Relaxed crystal structures

SbTeBr (P3m1), relaxed in vdW-DF3-opt2:
{"group": "P3m1", "cell": {"a": 4.193, "c": 6.451}, "sites": [["Sb", "1a", 0, 0, 0], ["Te", "1b", "1/3", "2/3", 0.2675], ["Br", "1c", "2/3", "1/3", 0.7077]]}

NaBaSb (P-62m), relaxed in vdW-DF3-opt2:
{"group": "P-62m", "cell": {"a": 8.442, "c": 5.033}, "sites": [["Ba", "3f", 0.582, 0, 0], ["Na", "3g", 0.241, 0, 0.5], ["Sb", "1a", 0, 0, 0], ["Sb", "2d", "1/3", "2/3", 0.5]]}

NaCaSb (P-62m), relaxed in vdW-DF3-opt2:
{"group": "P-62m", "cell": {"a": 7.938, "c": 4.658}, "sites": [["Ca", "3f", 0.5851, 0, 0], ["Na", "3g", 0.2437, 0, 0.5], ["Sb", "1a", 0, 0, 0], ["Sb", "2d", "1/3", "2/3", 0.5]]}

KBaSb (P63/mmc), relaxed in vdW-DF3-opt2:
{"group": "P6_3/mmc", "cell": {"a": 5.969, "c": 7.336}, "sites": [["K", "2a", 0, 0, 0], ["Ba", "2c", "1/3", "2/3", 0.25], ["Sb", "2d", "1/3", "2/3", 0.75]]}

BaSbBr (Pnma), relaxed in vdW-DF3-opt2:
{"group": "Pnma", "cell": {"a": 8.485, "b": 4.377, "c": 11.208}, "sites": [["Ba", "4c", 0.2103, 0.25, 0.3398], ["Sb", "4c", 0.0974, 0.25, 0.0403], ["Br", "4c", 0.0828, 0.25, 0.6547]]}

RaSbI (Pnma), relaxed in vdW-DF3-opt2:
{"group": "Pnma", "cell": {"a": 9.184, "b": 4.534, "c": 11.545}, "sites": [["Ra", "4c", 0.2229, 0.25, 0.3387], ["Sb", "4c", 0.0898, 0.25, 0.0387], ["I", "4c", 0.0834, 0.25, 0.6445]]}

LaSbSe (Pnma), relaxed in vdW-DF3-opt2:
{"group": "Pnma", "cell": {"a": 7.662, "b": 4.194, "c": 10.578}, "sites": [["La", "4c", 0.1986, 0.25, 0.3441], ["Sb", "4c", 0.1114, 0.25, 0.0449], ["Se", "4c", 0.091, 0.25, 0.6667]]}

BaSbBr (Pnma), relaxed in r2SCAN:
{"group": "Pnma", "cell": {"a": 8.603, "b": 4.378, "c": 11.54}, "sites": [["Ba", "4c", 0.2195, 0.25, 0.3323], ["Sb", "4c", 0.0968, 0.25, 0.0374], ["Br", "4c", 0.0727, 0.25, 0.6583]]}
